Relaxed structures: I4/mmm Li2CN2(101) on P-1 Mg2V2O7(001)

3 cells of Li2CN2(101) on 2 of Mg2V2O7(001), with [1-1-1] along [100]; the film is strained by +5.0% and −3.4% in the plane and +0.8% along its normal. The learned potential PET-MAD placed the film on the substrate, for up to three pairs of terminations. DFT then relaxed up to 6 Å on each side of the interface, with the rest of the substrate held and the rest of the film rigid, and the same atoms of each slab alone.

The interface (18 C, 36 Li, 16 Mg, 36 N, 56 O and 16 V atoms), relaxed in r2SCAN+rVV10:
178
Lattice="4.923 0 0 -1.5686 10.6184 0 0 0 53.76" pbc="T T F"
O 2.635 3.109 7.328
O 1.851 8.419 7.328
O 0.972 0.848 7.596
O 0.188 6.157 7.596
Mg 4.03 4.484 7.907
Mg 3.246 9.793 7.907
V 1.551 2.268 8.285
V 0.766 7.577 8.285
O 0.281 3.264 8.867
O -0.503 8.573 8.867
O 2.878 5.15 9.277
O 2.094 10.459 9.277
O 2.238 2.033 9.951
O 1.454 7.342 9.951
V 3.203 0.669 10.601
V 2.418 5.978 10.601
Mg 0.738 3.04 11.093
Mg -0.047 8.349 11.093
O 4.592 1.285 11.379
O 3.808 6.594 11.379
O 1.476 4.901 11.534
O 0.691 10.211 11.534
O 4.184 3.85 12.365
O 3.4 9.159 12.365
O 1.911 2.145 12.617
O 1.127 7.454 12.617
Mg 0.844 0.385 12.828
Mg 0.059 5.694 12.828
V 3.266 2.856 13.39
V 2.482 8.165 13.39
O 4.317 1.557 14.084
O 3.533 6.866 14.084
O 2.767 3.76 14.665
O 1.983 9.069 14.665
O 0.384 5.254 14.836
O -0.4 10.564 14.836
V 0.088 1.019 15.638
V -0.697 6.328 15.638
Mg 1.562 4.243 16.149
Mg 0.778 9.553 16.149
O 0.874 2.345 16.316
O 0.089 7.654 16.316
O 3.579 0.575 16.568
O 2.794 5.884 16.568
O 0.237 5.246 17.408
O -0.547 10.556 17.408
O 2.942 3.476 17.66
O 2.158 8.785 17.66
Mg 2.254 1.578 17.828
Mg 1.469 6.887 17.828
V 3.728 4.802 18.338
V 2.944 10.112 18.338
O 3.432 0.567 19.14
O 2.647 5.876 19.14
O 1.049 2.061 19.311
O 0.265 7.37 19.311
O -0.501 4.264 19.892
O -1.286 9.573 19.892
V 0.55 2.966 20.586
V -0.234 8.275 20.586
Mg 3.757 0.127 21.149
Mg 2.973 5.437 21.149
O 1.914 3.654 21.342
O 1.132 8.983 21.329
O 4.544 1.962 21.6
O 3.768 7.268 21.602
O 1.548 6.244 22.45
O 2.341 0.894 22.518
O 4.132 4.563 22.609
O 3.415 9.804 22.609
Mg 2.277 8.105 22.79
Mg 3.098 2.765 22.851
V 0.578 5.205 23.406
V -0.146 10.416 23.458
O 1.55 3.82 23.998
O 0.925 9.07 24.047
O 0.127 6.032 24.737
O 0.893 0.55 24.805
O 3.579 2.504 24.928
O 2.799 7.798 25.507
V 2.323 3.475 25.58
V 1.532 8.865 25.765
Mg 4.646 1.419 26.194
O 2.953 4.819 26.377
Mg -0.818 6.504 26.394
O 1.992 10.355 26.433
O 1.32 2.62 26.585
O 0.348 8.149 26.705
Li 2.644 0.428 28.105
Li 3.59 4.171 28.085
N 3.886 2.108 28.259
N 0.008 5.741 28.314
Li 0.231 7.902 28.567
C 1.017 5.234 28.816
C -0.064 1.641 28.871
N 1.359 9.436 29.215
N 2.007 4.741 29.349
C 2.398 8.825 29.345
N 0.912 1.161 29.427
N 3.452 8.199 29.499
Li 2.289 2.66 29.667
Li 3.467 6.217 29.771
Li -0.327 9.86 29.987
Li 2.161 4.659 31.429
Li 1.075 1.163 31.509
Li 3.422 8.166 31.567
N 2.457 2.663 31.759
N 3.559 6.131 31.828
N -0.22 9.79 31.984
C 3.459 2.162 32.267
C -0.343 5.641 32.306
C 0.805 9.243 32.376
N 4.459 1.661 32.775
N 0.681 5.158 32.779
N 1.828 8.689 32.772
Li 0.941 3.157 33.135
Li 2.059 6.697 33.135
Li 3.177 10.236 33.135
Li 4.647 1.615 34.829
Li 0.842 5.154 34.829
Li 1.96 8.693 34.829
N 1.115 3.057 35.157
N 2.233 6.596 35.157
N 3.351 10.136 35.157
C 2.15 2.65 35.673
C 3.268 6.189 35.673
C -0.536 9.729 35.673
N 3.184 2.244 36.193
N -0.621 5.783 36.193
N 0.497 9.323 36.193
Li 3.455 0.141 36.519
Li -0.35 3.68 36.519
Li 0.768 7.22 36.519
Li 3.356 2.138 38.212
Li -0.449 5.677 38.212
Li 0.67 9.217 38.212
N 3.629 0.041 38.54
N -0.176 3.58 38.54
N 0.942 7.12 38.54
C 0.86 3.173 39.056
C 1.978 6.713 39.056
C 3.096 10.252 39.056
N 1.893 2.767 39.576
N 3.011 6.307 39.576
N -0.793 9.846 39.576
Li 2.164 0.664 39.901
Li 3.283 4.204 39.901
Li -0.522 7.743 39.901
Li 2.066 2.661 41.595
Li 3.184 6.201 41.595
Li -0.621 9.74 41.595
N 2.338 0.564 41.923
N 3.457 4.103 41.923
N -0.348 7.643 41.923
C 3.361 0.082 42.398
C -0.444 3.621 42.398
C 0.674 7.161 42.398
N 0.576 3.134 42.871
N 1.694 6.674 42.871
N 2.812 10.213 42.871
Li 0.824 1.117 43.242
Li 1.942 4.657 43.242
Li 3.06 8.196 43.242
Li 0.726 3.083 44.914
Li 1.844 6.622 44.914
Li 2.963 10.162 44.914
N 0.932 1.083 45.299
N 2.051 4.623 45.299
N 3.169 8.162 45.299
C 1.966 0.565 45.726
C 3.084 4.104 45.726
C -0.721 7.644 45.726
N 2.991 0.05 46.144
N 4.109 3.589 46.144
N 0.304 7.129 46.144
Li 4.232 1.616 46.413
Li 0.428 5.155 46.413
Li 1.546 8.695 46.413

The strained slab of I4/mmm Li2CN2(101) alone (18 C, 36 Li and 36 N atoms), relaxed in r2SCAN+rVV10:
90
Lattice="4.923 0 0 -1.5686 10.6184 0 0 0 32" pbc="T T F"
Li 2.627 0.637 6.966
Li 3.745 4.176 6.966
Li -0.06 7.716 6.966
N 3.866 2.206 7.238
N 0.062 5.746 7.239
N 1.18 9.285 7.238
C -0.023 1.688 7.64
C 1.095 5.228 7.64
C 2.213 8.767 7.64
N 1.014 1.164 8.053
N 2.132 4.704 8.053
N 3.25 8.243 8.053
Li 2.329 2.71 8.452
Li 3.447 6.249 8.452
Li -0.358 9.789 8.452
Li 1.093 1.136 10.124
Li 2.211 4.676 10.124
Li 3.329 8.215 10.125
N 2.448 2.67 10.495
N 3.566 6.209 10.495
N -0.239 9.748 10.495
C 3.466 2.156 10.951
C -0.339 5.695 10.951
C 0.779 9.235 10.951
N 4.485 1.642 11.406
N 0.68 5.181 11.406
N 1.798 8.721 11.406
Li 0.938 3.171 11.765
Li 2.056 6.711 11.765
Li 3.174 10.25 11.765
Li 4.644 1.628 13.458
Li 0.839 5.168 13.458
Li 1.957 8.707 13.458
N 1.112 3.071 13.786
N 2.23 6.61 13.786
N 3.348 10.149 13.786
C 2.148 2.664 14.303
C 3.266 6.203 14.303
C -0.539 9.743 14.303
N 3.181 2.258 14.822
N -0.624 5.797 14.822
N 0.494 9.337 14.822
Li 3.452 0.155 15.148
Li -0.353 3.694 15.148
Li 0.766 7.234 15.148
Li 3.354 2.152 16.841
Li -0.451 5.691 16.841
Li 0.667 9.231 16.841
N 3.626 0.054 17.169
N -0.179 3.594 17.169
N 0.939 7.133 17.169
C 0.857 3.187 17.686
C 1.975 6.727 17.686
C 3.093 10.266 17.686
N 1.891 2.781 18.205
N 3.009 6.321 18.205
N -0.796 9.86 18.205
Li 2.162 0.678 18.531
Li 3.28 4.218 18.531
Li -0.525 7.757 18.531
Li 2.063 2.675 20.224
Li 3.181 6.215 20.224
Li -0.624 9.754 20.224
N 2.336 0.578 20.552
N 3.454 4.117 20.552
N -0.351 7.657 20.552
C 3.358 0.096 21.027
C -0.447 3.635 21.027
C 0.671 7.175 21.027
N 0.573 3.148 21.501
N 1.691 6.688 21.501
N 2.81 10.227 21.501
Li 0.822 1.131 21.872
Li 1.94 4.671 21.872
Li 3.058 8.21 21.872
Li 0.724 3.097 23.543
Li 1.842 6.636 23.543
Li 2.96 10.176 23.543
N 0.93 1.097 23.928
N 2.048 4.637 23.928
N 3.166 8.176 23.928
C 1.963 0.579 24.355
C 3.081 4.118 24.355
C -0.724 7.657 24.355
N 2.988 0.063 24.774
N 4.107 3.603 24.774
N 0.302 7.142 24.774
Li 4.23 1.63 25.042
Li 0.425 5.169 25.042
Li 1.543 8.709 25.042
